Relaxed structures from a DFT study of Ru on Ir's site at the 1/2⟨110⟩ edge dislocation in Ir (Fm-3m)

They can include metastable forms and reference structures, such as a clean host or a free molecule. Learned potentials proposed many of the starting structures, and made any amorphous part.

The defect in the dipole's cell (Ir743Ru), relaxed in PBEsol with the first 502 atoms held:
744
Lattice="42.242 0 0 0.0701 26.5451 2.3458 0 0 9.383" pbc="T T T"
Ir 19.674 1.133 0.743
Ir 2.668 1.22 0.73
Ir 16.853 1.278 0.72
Ir 5.489 1.352 0.706
Ir 8.315 1.439 0.677
Ir 11.181 1.449 0.669
Ir 14.026 1.4 0.69
Ir 28.224 7.383 0.734
Ir 25.526 7.457 0.736
Ir 22.84 7.565 0.741
Ir 41.702 7.654 0.747
Ir 30.897 0.72 0.81
Ir 33.708 0.748 0.805
Ir 28.086 0.762 0.802
Ir 36.507 0.834 0.788
Ir 25.286 0.861 0.784
Ir 22.484 0.992 0.763
Ir 39.303 0.955 0.769
Ir 42.103 1.085 0.75
Ir 20.177 7.7 0.76
Ir 2.107 7.796 0.775
Ir 17.555 7.863 0.803
Ir 4.707 7.96 0.83
Ir 7.276 8.044 0.896
Ir 9.841 8.022 0.949
Ir 12.414 8.031 0.931
Ir 14.977 8.009 0.867
Ir 6.8 3.602 1.431
Ir 9.733 3.622 1.377
Ir 12.665 3.618 1.392
Ir 26.747 3.003 1.547
Ir 23.969 3.109 1.533
Ir 37.836 3.08 1.538
Ir 21.181 3.238 1.515
Ir 40.616 3.198 1.523
Ir 1.162 3.329 1.503
Ir 18.383 3.382 1.49
Ir 3.962 3.468 1.474
Ir 15.565 3.534 1.456
Ir 24.257 9.728 1.515
Ir 21.604 9.854 1.529
Ir 21.813 16.566 1.547
Ir 29.52 2.937 1.554
Ir 32.292 2.931 1.555
Ir 35.063 2.984 1.55
Ir 18.97 10.005 1.554
Ir 3.313 10.1 1.57
Ir 5.931 10.223 1.606
Ir 13.737 10.248 1.623
Ir 16.351 10.158 1.589
Ir 8.541 10.271 1.633
Ir 11.137 10.272 1.638
Ir 19.172 16.71 1.567
Ir 16.514 16.827 1.579
Ir 5.818 16.881 1.584
Ir 8.494 16.936 1.588
Ir 11.169 16.945 1.59
Ir 13.844 16.908 1.586
Ir 8.284 5.759 2.011
Ir 11.192 5.761 1.983
Ir 14.15 5.728 2.069
Ir 17.116 5.632 2.23
Ir 5.264 5.703 2.182
Ir 30.916 5.138 2.314
Ir 25.435 5.249 2.306
Ir 28.178 5.171 2.312
Ir 33.652 5.159 2.313
Ir 36.393 5.227 2.308
Ir 39.138 5.327 2.3
Ir 22.684 5.359 2.296
Ir 41.892 5.447 2.288
Ir 19.923 5.49 2.277
Ir 2.424 5.579 2.26
Ir 22.99 12.017 2.301
Ir 20.355 12.164 2.323
Ir 23.235 18.714 2.306
Ir 20.597 18.867 2.339
Ir 21.048 25.434 2.341
Ir 40.864 25.39 2.347
Ir 1.424 25.523 2.329
Ir 4.221 25.648 2.309
Ir 18.241 25.573 2.321
Ir 7.017 25.749 2.291
Ir 15.44 25.696 2.301
Ir 9.823 25.798 2.282
Ir 12.638 25.779 2.285
Ir 17.726 12.317 2.352
Ir 4.569 12.395 2.368
Ir 15.094 12.433 2.383
Ir 7.204 12.476 2.398
Ir 9.835 12.503 2.415
Ir 12.462 12.49 2.409
Ir 17.926 18.993 2.353
Ir 4.428 19.056 2.357
Ir 7.128 19.131 2.358
Ir 15.235 19.091 2.356
Ir 9.832 19.166 2.358
Ir 12.534 19.152 2.358
Ir 26.69 25.154 2.39
Ir 23.864 25.29 2.364
Ir 6.901 1.404 3.036
Ir 12.611 1.437 3.022
Ir 9.741 1.451 3.015
Ir 26.686 0.806 3.139
Ir 35.109 0.785 3.143
Ir 23.885 0.924 3.119
Ir 37.904 0.892 3.124
Ir 40.702 1.019 3.105
Ir 21.08 1.062 3.099
Ir 1.263 1.153 3.086
Ir 18.266 1.205 3.077
Ir 4.078 1.289 3.065
Ir 15.44 1.345 3.052
Ir 26.874 7.415 3.08
Ir 24.181 7.507 3.083
Ir 21.505 7.63 3.094
Ir 0.788 7.722 3.104
Ir 18.86 7.777 3.123
Ir 3.413 7.877 3.145
Ir 21.742 14.33 3.109
Ir 19.109 14.479 3.132
Ir 16.465 14.604 3.149
Ir 19.435 21.139 3.143
Ir 2.979 21.211 3.135
Ir 5.723 21.307 3.128
Ir 13.938 21.339 3.125
Ir 16.682 21.254 3.132
Ir 8.463 21.368 3.123
Ir 11.2 21.38 3.123
Ir 29.49 0.733 3.153
Ir 32.305 0.725 3.155
Ir 16.264 7.949 3.179
Ir 5.994 8.019 3.209
Ir 13.695 8.034 3.247
Ir 5.849 14.661 3.157
Ir 8.505 14.715 3.168
Ir 11.159 14.723 3.171
Ir 13.813 14.687 3.163
Ir 25.017 20.865 3.222
Ir 22.2 21.005 3.166
Ir 8.557 8.041 3.273
Ir 11.129 8.018 3.297
Ir 8.262 3.624 3.741
Ir 11.193 3.619 3.722
Ir 19.783 3.308 3.849
Ir 2.56 3.398 3.836
Ir 5.374 3.54 3.803
Ir 16.979 3.456 3.82
Ir 14.134 3.597 3.773
Ir 30.906 2.926 3.9
Ir 28.134 2.964 3.897
Ir 33.677 2.951 3.899
Ir 36.449 3.028 3.89
Ir 25.36 3.052 3.886
Ir 39.225 3.137 3.877
Ir 22.576 3.172 3.871
Ir 42.009 3.262 3.859
Ir 25.59 9.676 3.856
Ir 22.928 9.787 3.867
Ir 20.285 9.927 3.886
Ir 2.001 10.024 3.9
Ir 17.659 10.085 3.916
Ir 4.623 10.17 3.934
Ir 23.126 16.487 3.878
Ir 20.495 16.641 3.904
Ir 4.482 16.838 3.927
Ir 17.845 16.773 3.92
Ir 7.156 16.914 3.933
Ir 9.832 16.946 3.935
Ir 12.507 16.933 3.934
Ir 15.18 16.873 3.929
Ir 1.507 23.342 3.911
Ir 20.944 23.258 3.926
Ir 18.154 23.39 3.906
Ir 4.286 23.459 3.897
Ir 7.058 23.548 3.886
Ir 15.374 23.501 3.892
Ir 9.83 23.593 3.882
Ir 12.601 23.575 3.884
Ir 15.043 10.213 3.953
Ir 7.238 10.257 3.968
Ir 9.84 10.274 3.984
Ir 12.435 10.265 3.979
Ir 23.743 23.113 3.952
Ir 9.744 5.763 4.33
Ir 6.777 5.737 4.43
Ir 12.648 5.752 4.35
Ir 15.676 5.691 4.517
Ir 24.061 5.301 4.647
Ir 37.765 5.274 4.65
Ir 21.305 5.423 4.634
Ir 40.514 5.385 4.641
Ir 1.031 5.513 4.623
Ir 3.833 5.646 4.58
Ir 18.526 5.561 4.604
Ir 24.311 11.953 4.638
Ir 5.619 25.703 4.646
Ir 14.04 25.745 4.637
Ir 8.418 25.781 4.63
Ir 11.232 25.798 4.628
Ir 29.547 5.148 4.66
Ir 32.284 5.142 4.66
Ir 26.807 5.205 4.655
Ir 35.022 5.188 4.657
Ir 21.671 12.089 4.657
Ir 19.04 12.241 4.683
Ir 3.253 12.332 4.699
Ir 5.886 12.443 4.729
Ir 16.41 12.382 4.713
Ir 13.778 12.468 4.744
Ir 21.922 18.794 4.672
Ir 19.265 18.933 4.693
Ir 16.582 19.046 4.701
Ir 5.777 19.098 4.703
Ir 13.885 19.127 4.703
Ir 8.48 19.154 4.704
Ir 11.183 19.165 4.704
Ir 25.277 25.217 4.721
Ir 22.454 25.363 4.698
Ir 19.644 25.504 4.677
Ir 42.266 25.457 4.684
Ir 2.823 25.587 4.665
Ir 16.84 25.638 4.656
Ir 8.52 12.495 4.755
Ir 11.148 12.501 4.761
Ir 28.104 25.104 4.752
Ir 19.675 1.132 5.434
Ir 42.103 1.085 5.442
Ir 2.668 1.22 5.422
Ir 16.853 1.279 5.411
Ir 5.489 1.353 5.398
Ir 8.315 1.439 5.369
Ir 11.181 1.449 5.36
Ir 14.027 1.4 5.381
Ir 28.224 7.383 5.425
Ir 25.526 7.457 5.427
Ir 22.84 7.565 5.433
Ir 41.702 7.653 5.439
Ir 23.057 14.252 5.441
Ir 30.897 0.719 5.501
Ir 33.708 0.748 5.496
Ir 28.086 0.762 5.494
Ir 36.507 0.834 5.479
Ir 25.286 0.861 5.475
Ir 22.484 0.992 5.455
Ir 39.303 0.955 5.46
Ir 20.177 7.7 5.451
Ir 2.107 7.796 5.467
Ir 17.555 7.863 5.494
Ir 4.706 7.96 5.521
Ir 20.427 14.406 5.467
Ir 17.789 14.546 5.487
Ir 4.521 14.617 5.497
Ir 7.177 14.694 5.509
Ir 9.832 14.725 5.517
Ir 12.485 14.711 5.514
Ir 15.139 14.652 5.502
Ir 23.603 20.935 5.532
Ir 20.814 21.075 5.497
Ir 18.057 21.2 5.483
Ir 4.352 21.263 5.477
Ir 7.094 21.343 5.471
Ir 15.309 21.3 5.474
Ir 9.832 21.38 5.468
Ir 12.568 21.366 5.469
Ir 7.276 8.044 5.588
Ir 9.841 8.022 5.641
Ir 12.414 8.031 5.622
Ir 14.977 8.009 5.559
Ir 15.564 3.534 6.148
Ir 6.8 3.602 6.122
Ir 9.733 3.622 6.068
Ir 12.665 3.618 6.084
Ir 29.52 2.937 6.245
Ir 32.292 2.931 6.246
Ir 26.747 3.003 6.238
Ir 35.063 2.984 6.241
Ir 23.969 3.109 6.225
Ir 37.836 3.08 6.229
Ir 21.181 3.238 6.207
Ir 40.616 3.198 6.214
Ir 1.162 3.329 6.194
Ir 18.384 3.381 6.181
Ir 3.962 3.468 6.166
Ir 24.257 9.728 6.206
Ir 21.604 9.854 6.221
Ir 18.97 10.005 6.245
Ir 21.813 16.566 6.238
Ir 2.897 23.403 6.249
Ir 16.763 23.449 6.244
Ir 5.673 23.508 6.236
Ir 13.988 23.544 6.232
Ir 8.444 23.577 6.229
Ir 11.215 23.592 6.228
Ir 3.313 10.1 6.262
Ir 5.931 10.223 6.298
Ir 13.737 10.248 6.314
Ir 16.351 10.158 6.28
Ir 8.541 10.271 6.324
Ir 11.137 10.272 6.33
Ir 19.172 16.71 6.259
Ir 16.514 16.827 6.271
Ir 5.818 16.881 6.276
Ir 8.494 16.936 6.28
Ir 11.169 16.945 6.281
Ir 13.844 16.908 6.277
Ir 25.15 23.037 6.315
Ir 22.343 23.187 6.283
Ir 19.548 23.326 6.261
Ir 8.284 5.759 6.702
Ir 11.192 5.761 6.675
Ir 14.15 5.728 6.76
Ir 17.116 5.632 6.922
Ir 5.264 5.703 6.873
Ir 30.916 5.138 7.006
Ir 25.435 5.249 6.998
Ir 28.178 5.17 7.004
Ir 33.652 5.159 7.005
Ir 36.393 5.227 7
Ir 39.138 5.327 6.992
Ir 22.684 5.359 6.987
Ir 41.892 5.447 6.98
Ir 19.923 5.49 6.968
Ir 2.424 5.579 6.952
Ir 22.99 12.017 6.993
Ir 20.355 12.164 7.015
Ir 17.726 12.317 7.043
Ir 23.235 18.714 6.997
Ir 20.597 18.867 7.031
Ir 17.926 18.993 7.044
Ir 4.428 19.056 7.048
Ir 7.128 19.131 7.049
Ir 15.235 19.091 7.048
Ir 9.832 19.166 7.05
Ir 12.534 19.152 7.049
Ir 21.048 25.434 7.033
Ir 40.864 25.39 7.039
Ir 1.424 25.523 7.02
Ir 4.221 25.648 7.001
Ir 18.241 25.573 7.013
Ir 7.017 25.749 6.983
Ir 15.441 25.696 6.992
Ir 9.823 25.798 6.973
Ir 12.638 25.779 6.977
Ir 4.569 12.395 7.059
Ir 15.094 12.433 7.075
Ir 7.204 12.476 7.089
Ir 9.835 12.503 7.106
Ir 12.462 12.49 7.101
Ir 26.691 25.154 7.082
Ir 23.864 25.29 7.055
Ir 15.44 1.345 7.743
Ir 6.901 1.405 7.728
Ir 12.611 1.437 7.714
Ir 9.741 1.451 7.706
Ir 29.49 0.733 7.845
Ir 32.305 0.726 7.846
Ir 26.686 0.806 7.831
Ir 35.109 0.785 7.834
Ir 23.885 0.924 7.811
Ir 37.904 0.892 7.816
Ir 40.702 1.019 7.797
Ir 21.08 1.062 7.791
Ir 1.264 1.153 7.778
Ir 18.266 1.205 7.769
Ir 4.078 1.289 7.756
Ir 26.874 7.415 7.772
Ir 24.181 7.507 7.775
Ir 21.505 7.63 7.786
Ir 0.788 7.722 7.796
Ir 18.86 7.777 7.815
Ir 3.413 7.877 7.837
Ir 21.742 14.33 7.801
Ir 19.109 14.479 7.824
Ir 16.465 14.604 7.841
Ir 5.849 14.661 7.849
Ir 19.435 21.139 7.835
Ir 2.979 21.211 7.827
Ir 5.723 21.307 7.819
Ir 13.938 21.339 7.817
Ir 16.682 21.254 7.824
Ir 8.463 21.368 7.815
Ir 11.2 21.38 7.814
Ir 16.264 7.949 7.87
Ir 5.994 8.019 7.9
Ir 13.695 8.034 7.938
Ir 8.505 14.715 7.86
Ir 11.159 14.723 7.863
Ir 13.813 14.687 7.855
Ir 25.017 20.865 7.913
Ir 22.2 21.005 7.857
Ir 8.558 8.041 7.964
Ir 11.129 8.018 7.988
Ir 8.262 3.625 8.433
Ir 11.194 3.619 8.413
Ir 19.783 3.308 8.541
Ir 2.56 3.398 8.527
Ir 5.374 3.54 8.494
Ir 16.979 3.456 8.511
Ir 14.134 3.597 8.465
Ir 25.59 9.676 8.547
Ir 30.906 2.926 8.592
Ir 28.134 2.964 8.589
Ir 33.677 2.951 8.591
Ir 36.449 3.028 8.582
Ir 25.359 3.052 8.578
Ir 39.225 3.137 8.568
Ir 22.576 3.172 8.562
Ir 42.009 3.262 8.551
Ir 22.928 9.787 8.558
Ir 20.285 9.927 8.577
Ir 2.001 10.024 8.591
Ir 17.659 10.085 8.608
Ir 4.623 10.17 8.625
Ir 15.043 10.213 8.644
Ir 23.126 16.487 8.569
Ir 20.495 16.641 8.596
Ir 4.482 16.838 8.619
Ir 17.845 16.773 8.612
Ir 7.156 16.914 8.624
Ir 9.832 16.946 8.627
Ir 12.507 16.933 8.625
Ir 15.18 16.873 8.62
Ir 23.743 23.113 8.644
Ir 1.507 23.342 8.603
Ir 20.944 23.258 8.617
Ir 18.154 23.39 8.598
Ir 4.286 23.459 8.588
Ir 7.058 23.548 8.577
Ir 15.374 23.501 8.583
Ir 9.83 23.593 8.574
Ir 12.601 23.575 8.575
Ir 7.238 10.257 8.659
Ir 9.84 10.274 8.675
Ir 12.435 10.265 8.671
Ir 9.744 5.764 9.022
Ir 12.648 5.752 9.041
Ir 6.776 5.737 9.122
Ir 15.676 5.691 9.209
Ir 26.807 5.205 9.347
Ir 35.022 5.188 9.348
Ir 24.061 5.301 9.339
Ir 37.765 5.274 9.342
Ir 21.305 5.423 9.326
Ir 40.515 5.385 9.332
Ir 1.031 5.513 9.315
Ir 3.833 5.646 9.271
Ir 18.526 5.561 9.295
Ir 24.311 11.953 9.33
Ir 21.671 12.089 9.349
Ir 16.84 25.638 9.348
Ir 5.619 25.703 9.337
Ir 14.04 25.745 9.329
Ir 8.418 25.781 9.322
Ir 11.232 25.798 9.319
Ir 29.547 5.148 9.351
Ir 32.284 5.142 9.352
Ir 19.04 12.241 9.374
Ir 3.253 12.332 9.39
Ir 5.886 12.443 9.421
Ir 16.41 12.382 9.404
Ir 8.52 12.495 9.446
Ir 13.777 12.468 9.436
Ir 21.922 18.794 9.363
Ir 19.265 18.933 9.385
Ir 16.582 19.046 9.392
Ir 5.777 19.098 9.395
Ir 13.885 19.127 9.395
Ir 8.48 19.154 9.395
Ir 11.183 19.165 9.395
Ir 28.104 25.105 9.444
Ir 25.277 25.217 9.413
Ir 22.454 25.363 9.389
Ir 19.644 25.504 9.369
Ir 42.266 25.457 9.375
Ir 2.823 25.587 9.356
Ir 11.148 12.501 9.452
Ir 23.057 14.252 10.132
Ir 20.427 14.406 10.159
Ir 17.789 14.546 10.179
Ir 4.521 14.617 10.188
Ir 7.177 14.694 10.201
Ir 9.832 14.725 10.209
Ir 12.485 14.711 10.206
Ir 15.139 14.652 10.194
Ir 23.603 20.935 10.224
Ir 20.814 21.075 10.189
Ir 18.057 21.2 10.175
Ir 4.352 21.263 10.168
Ir 7.094 21.343 10.162
Ir 15.309 21.3 10.166
Ir 9.832 21.38 10.16
Ir 12.568 21.366 10.161
Ir 2.897 23.403 10.941
Ir 16.763 23.449 10.936
Ir 5.673 23.508 10.928
Ir 13.988 23.544 10.924
Ir 8.444 23.577 10.92
Ir 11.215 23.592 10.92
Ir 25.15 23.037 11.006
Ir 22.343 23.187 10.975
Ir 19.548 23.326 10.952
Ir 30.927 7.353 0.733
Ir 33.63 7.373 0.733
Ir 36.332 7.436 0.734
Ir 39.025 7.532 0.737
Ir 26.924 9.634 1.507
Ir 29.598 9.582 1.502
Ir 32.274 9.576 1.502
Ir 34.949 9.618 1.505
Ir 37.621 9.699 1.511
Ir 40.283 9.813 1.522
Ir 0.686 9.95 1.541
Ir 32.262 16.246 1.453
Ir 27.053 16.293 1.478
Ir 29.657 16.252 1.455
Ru 34.854 16.278 1.473
Ir 24.437 16.409 1.514
Ir 37.461 16.37 1.508
Ir 40.095 16.521 1.542
Ir 0.491 16.664 1.564
Ir 3.147 16.787 1.577
Ir 30.96 18.503 2.137
Ir 25.825 18.547 2.247
Ir 28.392 18.484 2.179
Ir 33.53 18.461 2.177
Ir 36.091 18.506 2.236
Ir 28.289 11.823 2.272
Ir 30.943 11.796 2.265
Ir 33.598 11.814 2.27
Ir 25.636 11.898 2.285
Ir 36.252 11.877 2.282
Ir 38.903 11.98 2.296
Ir 41.544 12.115 2.315
Ir 1.936 12.261 2.339
Ir 38.678 18.671 2.301
Ir 41.312 18.822 2.337
Ir 1.738 18.95 2.353
Ir 29.524 25.076 2.417
Ir 32.396 25.071 2.42
Ir 35.229 25.131 2.395
Ir 38.052 25.254 2.368
Ir 29.636 14.026 3.024
Ir 32.264 14.02 3.022
Ir 27.004 14.073 3.048
Ir 34.894 14.066 3.035
Ir 29.575 7.362 3.079
Ir 32.278 7.357 3.079
Ir 34.981 7.399 3.079
Ir 37.68 7.48 3.08
Ir 40.367 7.59 3.086
Ir 37.527 14.146 3.073
Ir 24.372 14.179 3.08
Ir 40.16 14.285 3.101
Ir 0.553 14.429 3.125
Ir 3.196 14.561 3.143
Ir 0.226 21.094 3.146
Ir 36.878 20.834 3.235
Ir 39.7 20.963 3.17
Ir 28.016 20.782 3.395
Ir 33.875 20.763 3.406
Ir 30.951 20.757 3.455
Ir 28.261 9.602 3.85
Ir 30.936 9.573 3.847
Ir 33.611 9.591 3.849
Ir 30.956 16.247 3.796
Ir 25.745 16.341 3.842
Ir 28.357 16.264 3.809
Ir 33.556 16.254 3.795
Ir 36.159 16.313 3.826
Ir 36.286 9.653 3.853
Ir 38.954 9.752 3.861
Ir 41.607 9.879 3.876
Ir 38.78 16.445 3.871
Ir 41.412 16.594 3.9
Ir 1.818 16.728 3.917
Ir 40.962 23.213 3.93
Ir 35.336 22.936 3.996
Ir 26.569 22.961 3.988
Ir 38.164 23.075 3.957
Ir 29.487 22.9 4.052
Ir 32.417 22.895 4.055
Ir 29.674 18.493 4.498
Ir 32.247 18.492 4.493
Ir 29.616 11.803 4.612
Ir 32.27 11.798 4.612
Ir 34.925 11.834 4.623
Ir 26.962 11.855 4.623
Ir 37.579 11.922 4.634
Ir 27.11 18.499 4.558
Ir 34.811 18.477 4.551
Ir 24.535 18.626 4.624
Ir 37.382 18.585 4.619
Ir 40.225 12.045 4.65
Ir 0.62 12.188 4.672
Ir 39.989 18.749 4.668
Ir 0.401 18.889 4.692
Ir 3.081 19.006 4.701
Ir 36.641 25.187 4.726
Ir 39.459 25.322 4.703
Ir 30.959 25.068 4.769
Ir 33.816 25.089 4.756
Ir 30.926 7.353 5.424
Ir 33.63 7.372 5.425
Ir 36.332 7.435 5.425
Ir 39.026 7.532 5.428
Ir 28.321 14.043 5.379
Ir 30.95 14.018 5.366
Ir 33.579 14.032 5.374
Ir 25.688 14.118 5.41
Ir 36.211 14.093 5.402
Ir 38.844 14.212 5.434
Ir 41.478 14.357 5.46
Ir 1.874 14.498 5.481
Ir 38.296 20.896 5.539
Ir 41.089 21.029 5.501
Ir 1.604 21.155 5.486
Ir 26.485 20.815 5.643
Ir 35.394 20.791 5.664
Ir 29.5 20.763 5.789
Ir 32.402 20.756 5.792
Ir 32.25 16.247 6.144
Ir 29.657 16.252 6.147
Ir 26.924 9.633 6.198
Ir 29.598 9.582 6.194
Ir 32.273 9.576 6.193
Ir 34.949 9.616 6.197
Ir 37.621 9.699 6.202
Ir 40.283 9.813 6.213
Ir 0.685 9.95 6.232
Ir 27.051 16.293 6.169
Ir 34.857 16.272 6.165
Ir 24.436 16.409 6.206
Ir 37.474 16.372 6.201
Ir 40.096 16.521 6.233
Ir 0.492 16.664 6.256
Ir 3.149 16.787 6.269
Ir 36.757 23.003 6.32
Ir 39.565 23.145 6.288
Ir 0.115 23.28 6.266
Ir 28.011 22.911 6.367
Ir 30.954 22.899 6.407
Ir 33.89 22.898 6.376
Ir 30.96 18.503 6.83
Ir 25.825 18.547 6.938
Ir 28.392 18.484 6.871
Ir 33.53 18.472 6.865
Ir 36.093 18.515 6.933
Ir 28.289 11.823 6.963
Ir 30.943 11.795 6.956
Ir 33.597 11.812 6.963
Ir 25.636 11.898 6.976
Ir 36.253 11.874 6.974
Ir 38.904 11.98 6.987
Ir 41.544 12.115 7.006
Ir 1.936 12.261 7.03
Ir 38.679 18.671 6.992
Ir 41.312 18.822 7.029
Ir 1.738 18.95 7.044
Ir 29.523 25.076 7.109
Ir 32.396 25.07 7.111
Ir 35.229 25.131 7.087
Ir 38.052 25.254 7.06
Ir 29.636 14.026 7.716
Ir 32.264 14.02 7.714
Ir 27.004 14.073 7.739
Ir 34.894 14.056 7.735
Ir 29.575 7.363 7.771
Ir 32.278 7.357 7.77
Ir 34.981 7.4 7.77
Ir 37.68 7.48 7.772
Ir 40.366 7.591 7.778
Ir 37.528 14.145 7.766
Ir 24.372 14.179 7.771
Ir 40.16 14.284 7.794
Ir 0.554 14.43 7.817
Ir 3.196 14.561 7.835
Ir 0.226 21.094 7.838
Ir 36.878 20.832 7.925
Ir 39.701 20.963 7.862
Ir 28.017 20.782 8.088
Ir 30.952 20.757 8.147
Ir 33.868 20.766 8.099
Ir 28.261 9.602 8.541
Ir 30.936 9.573 8.538
Ir 33.611 9.591 8.541
Ir 36.286 9.653 8.545
Ir 30.957 16.247 8.49
Ir 25.745 16.341 8.533
Ir 28.357 16.264 8.501
Ir 33.556 16.251 8.508
Ir 36.159 16.311 8.539
Ir 38.954 9.752 8.553
Ir 41.608 9.879 8.567
Ir 38.781 16.445 8.564
Ir 41.412 16.594 8.592
Ir 1.818 16.728 8.609
Ir 38.165 23.075 8.649
Ir 40.962 23.214 8.622
Ir 29.488 22.9 8.744
Ir 32.414 22.897 8.748
Ir 35.336 22.934 8.687
Ir 26.57 22.961 8.68
Ir 27.11 18.499 9.249
Ir 29.675 18.493 9.19
Ir 32.249 18.492 9.183
Ir 29.616 11.803 9.304
Ir 32.269 11.795 9.303
Ir 34.925 11.84 9.314
Ir 26.962 11.855 9.315
Ir 37.58 11.919 9.325
Ir 40.225 12.045 9.342
Ir 34.813 18.467 9.251
Ir 24.536 18.626 9.316
Ir 37.382 18.586 9.311
Ir 0.62 12.187 9.363
Ir 39.99 18.749 9.36
Ir 0.401 18.888 9.384
Ir 3.081 19.006 9.393
Ir 33.817 25.09 9.447
Ir 36.641 25.187 9.417
Ir 39.46 25.322 9.395
Ir 30.958 25.069 9.461
Ir 28.321 14.043 10.071
Ir 30.951 14.017 10.058
Ir 33.583 14.041 10.071
Ir 25.688 14.118 10.101
Ir 36.208 14.101 10.098
Ir 38.844 14.211 10.125
Ir 41.477 14.357 10.151
Ir 1.874 14.498 10.172
Ir 38.295 20.896 10.231
Ir 41.089 21.029 10.193
Ir 1.603 21.155 10.177
Ir 26.485 20.814 10.334
Ir 35.393 20.789 10.355
Ir 29.501 20.763 10.48
Ir 32.402 20.754 10.485
Ir 36.756 23.003 11.011
Ir 39.565 23.145 10.98
Ir 0.115 23.28 10.957
Ir 28.011 22.91 11.058
Ir 30.955 22.899 11.099
Ir 33.89 22.897 11.066
